Relaxed crystal structures

GdTiTaO6 (Pna21), relaxed in r2SCAN:
{"group": "Pna2_1", "cell": {"a": 11, "b": 5.253, "c": 7.421}, "sites": [["Gd", "4a", 0.4558, 0.0437, 0.25], ["Ti", "4a", 0.3587, 0.5364, 0.5071], ["Ta", "4a", 0.355, 0.5391, 0.9924], ["O", "4a", 0.2927, 0.8759, 0.4352], ["O", "4a", 0.2877, 0.8795, 0.0624], ["O", "4a", 0.5282, 0.7385, 0.4581], ["O", "4a", 0.5247, 0.7339, 0.0393], ["O", "4a", 0.6189, 0.3307, 0.2469], ["O", "4a", 0.3561, 0.4437, 0.2504]]}

GdTiTaO6 (P21/c), relaxed in r2SCAN:
{"group": "P2_1/c", "cell": {"a": 5.217, "b": 14.704, "c": 5.622, "beta": 90.49}, "sites": [["Gd", "4e", 0.7466, 0.0001, 0.234], ["Ti", "4e", 0.3178, 0.1653, 0.315], ["Ta", "4e", 0.8225, 0.1702, 0.6762], ["O", "4e", 0.4124, 0.0883, 0.0927], ["O", "4e", 0.912, 0.0865, 0.9064], ["O", "4e", 0.0364, 0.0947, 0.436], ["O", "4e", 0.5359, 0.094, 0.5586], ["O", "4e", 0.1434, 0.2578, 0.1427], ["O", "4e", 0.6495, 0.2602, 0.8654]]}

GdTiNbO6 (P21/c), relaxed in r2SCAN:
{"group": "P2_1/c", "cell": {"a": 5.211, "b": 14.714, "c": 5.625, "beta": 90.64}, "sites": [["Gd", "4e", 0.7445, 0.0001, 0.2374], ["Ti", "4e", 0.3143, 0.1649, 0.313], ["Nb", "4e", 0.8216, 0.1703, 0.6816], ["O", "4e", 0.4118, 0.0879, 0.091], ["O", "4e", 0.9126, 0.0866, 0.9068], ["O", "4e", 0.0375, 0.0939, 0.4352], ["O", "4e", 0.5374, 0.094, 0.5559], ["O", "4e", 0.1405, 0.2575, 0.1378], ["O", "4e", 0.6432, 0.2597, 0.86]]}

GdTiNbO6 (P21/c), relaxed in HSE06:
{"group": "P2_1/c", "cell": {"a": 5.2, "b": 14.675, "c": 5.633, "beta": 90.69}, "sites": [["Gd", "4e", 0.7448, 0.0001, 0.2373], ["Ti", "4e", 0.3142, 0.1648, 0.3141], ["Nb", "4e", 0.8213, 0.1707, 0.6803], ["O", "4e", 0.4098, 0.088, 0.0944], ["O", "4e", 0.9107, 0.0869, 0.9029], ["O", "4e", 0.0355, 0.0946, 0.4351], ["O", "4e", 0.5356, 0.0948, 0.5558], ["O", "4e", 0.1392, 0.2575, 0.1404], ["O", "4e", 0.6432, 0.2595, 0.8592]]}

GdHfTaO6 (P21/c), relaxed in r2SCAN:
{"group": "P2_1/c", "cell": {"a": 5.312, "b": 15.118, "c": 5.677, "beta": 90.27}, "sites": [["Gd", "4e", 0.7427, -0.0004, 0.2259], ["Hf", "4e", 0.3101, 0.1678, 0.3164], ["Ta", "4e", 0.8176, 0.1657, 0.6812], ["O", "4e", 0.4186, 0.0817, 0.0865], ["O", "4e", 0.9211, 0.0888, 0.9127], ["O", "4e", 0.0189, 0.0921, 0.4404], ["O", "4e", 0.5334, 0.095, 0.5665], ["O", "4e", 0.1294, 0.2626, 0.1252], ["O", "4e", 0.6502, 0.2568, 0.8672]]}

GdSnTaO6 (P21/c), relaxed in r2SCAN:
{"group": "P2_1/c", "cell": {"a": 5.317, "b": 15.033, "c": 5.666, "beta": 90.39}, "sites": [["Gd", "4e", 0.7414, -0.0001, 0.2224], ["Sn", "4e", 0.3117, 0.1697, 0.3181], ["Ta", "4e", 0.8175, 0.1649, 0.6766], ["O", "4e", 0.4219, 0.0826, 0.0825], ["O", "4e", 0.9203, 0.0885, 0.9087], ["O", "4e", 0.0191, 0.0932, 0.4359], ["O", "4e", 0.5337, 0.0952, 0.5643], ["O", "4e", 0.1396, 0.2622, 0.1111], ["O", "4e", 0.6536, 0.2587, 0.8567]]}

GdSnTaO6 (Pna21), relaxed in r2SCAN:
{"group": "Pna2_1", "cell": {"a": 11.269, "b": 5.321, "c": 7.547}, "sites": [["Gd", "4a", 0.4571, 0.0422, 0.25], ["Sn", "4a", 0.3586, 0.5428, 0.5056], ["Ta", "4a", 0.3565, 0.5483, 0.9948], ["O", "4a", 0.2872, 0.8852, 0.4331], ["O", "4a", 0.2975, 0.8772, 0.0671], ["O", "4a", 0.5244, 0.731, 0.4585], ["O", "4a", 0.5225, 0.7458, 0.0404], ["O", "4a", 0.6172, 0.3229, 0.2539], ["O", "4a", 0.3563, 0.4306, 0.2445]]}

GdTiNbO6 (Pnc2), relaxed in r2SCAN:
{"group": "Pnc2", "cell": {"a": 5.209, "b": 14.718, "c": 5.625}, "sites": [["Gd", "2b", 0.5, 0, 0.2374], ["Gd", "2a", 0, 0, 0.7627], ["Ti", "4c", 0.0657, 0.1651, 0.3124], ["Nb", "4c", 0.5702, 0.1702, 0.681], ["O", "4c", 0.1626, 0.0878, 0.091], ["O", "4c", 0.6619, 0.0868, 0.907], ["O", "4c", 0.788, 0.094, 0.4366], ["O", "4c", 0.2872, 0.0938, 0.5572], ["O", "4c", 0.8898, 0.2572, 0.1385], ["O", "4c", 0.3931, 0.26, 0.861]]}

GdTiTaO6 (Pnc2), relaxed in r2SCAN:
{"group": "Pnc2", "cell": {"a": 5.217, "b": 14.705, "c": 5.622}, "sites": [["Gd", "2b", 0.5, 0, 0.234], ["Gd", "2a", 0, 0, 0.7658], ["Ti", "4c", 0.0688, 0.1656, 0.3148], ["Ta", "4c", 0.5717, 0.17, 0.6761], ["O", "4c", 0.1627, 0.0882, 0.0931], ["O", "4c", 0.6619, 0.0867, 0.9069], ["O", "4c", 0.7867, 0.095, 0.4367], ["O", "4c", 0.286, 0.0936, 0.5595], ["O", "4c", 0.893, 0.2577, 0.1435], ["O", "4c", 0.3994, 0.2603, 0.8667]]}

GdHfTaO6 (Pna21), relaxed in r2SCAN:
{"group": "Pna2_1", "cell": {"a": 11.322, "b": 5.315, "c": 7.591}, "sites": [["Gd", "4a", 0.4565, 0.0429, 0.25], ["Hf", "4a", 0.3559, 0.5424, 0.507], ["Ta", "4a", 0.3593, 0.5464, 0.9946], ["O", "4a", 0.2874, 0.8927, 0.4333], ["O", "4a", 0.2973, 0.8743, 0.0706], ["O", "4a", 0.5251, 0.7342, 0.4576], ["O", "4a", 0.5226, 0.7416, 0.0419], ["O", "4a", 0.6155, 0.3216, 0.2558], ["O", "4a", 0.3569, 0.431, 0.2435]]}

GdTiNbO6 (Pna21), relaxed in r2SCAN:
{"group": "Pna2_1", "cell": {"a": 5.215, "b": 5.617, "c": 14.711}, "sites": [["Gd", "4a", 0.2415, 0.0129, 0], ["Ti", "4a", 0.1882, 0.0712, 0.3394], ["Nb", "4a", 0.1765, 0.5611, 0.1747], ["O", "4a", 0.0291, 0.6913, 0.9082], ["O", "4a", 0.0477, 0.188, 0.5959], ["O", "4a", 0.0773, 0.3387, 0.0905], ["O", "4a", 0.0983, 0.8454, 0.4158], ["O", "4a", 0.1373, 0.8882, 0.7612], ["O", "4a", 0.1487, 0.3873, 0.7439]]}

GdTiNbO6 (P21/c), relaxed in r2SCAN:
{"group": "P2_1/c", "cell": {"a": 7.093, "b": 7.554, "c": 9.943, "beta": 117.65}, "sites": [["Gd", "4e", 0.0312, 0.6246, 0.7716], ["Ti", "4e", 0.3734, 0.6197, 0.5622], ["Nb", "4e", 0.38, 0.1307, 0.58], ["O", "4e", 0.3171, 0.614, 0.7252], ["O", "4e", 0.3002, 0.1358, 0.7319], ["O", "4e", 0.1164, 0.6072, 0.4034], ["O", "4e", 0.11, 0.1433, 0.4089], ["O", "4e", 0.3922, 0.6224, 0.0245], ["O", "4e", 0.4441, 0.1264, 0.0541]]}

GdTiNbO6 (P21/c), relaxed in HSE06:
{"group": "P2_1/c", "cell": {"a": 7.099, "b": 7.549, "c": 9.92, "beta": 117.63}, "sites": [["Gd", "4e", 0.0302, 0.6245, 0.7694], ["Ti", "4e", 0.3749, 0.6201, 0.5623], ["Nb", "4e", 0.3814, 0.1302, 0.5796], ["O", "4e", 0.3183, 0.6157, 0.7249], ["O", "4e", 0.2996, 0.1341, 0.7294], ["O", "4e", 0.1197, 0.609, 0.4043], ["O", "4e", 0.1143, 0.1416, 0.4084], ["O", "4e", 0.3953, 0.6224, 0.0255], ["O", "4e", 0.4425, 0.1265, 0.0527]]}
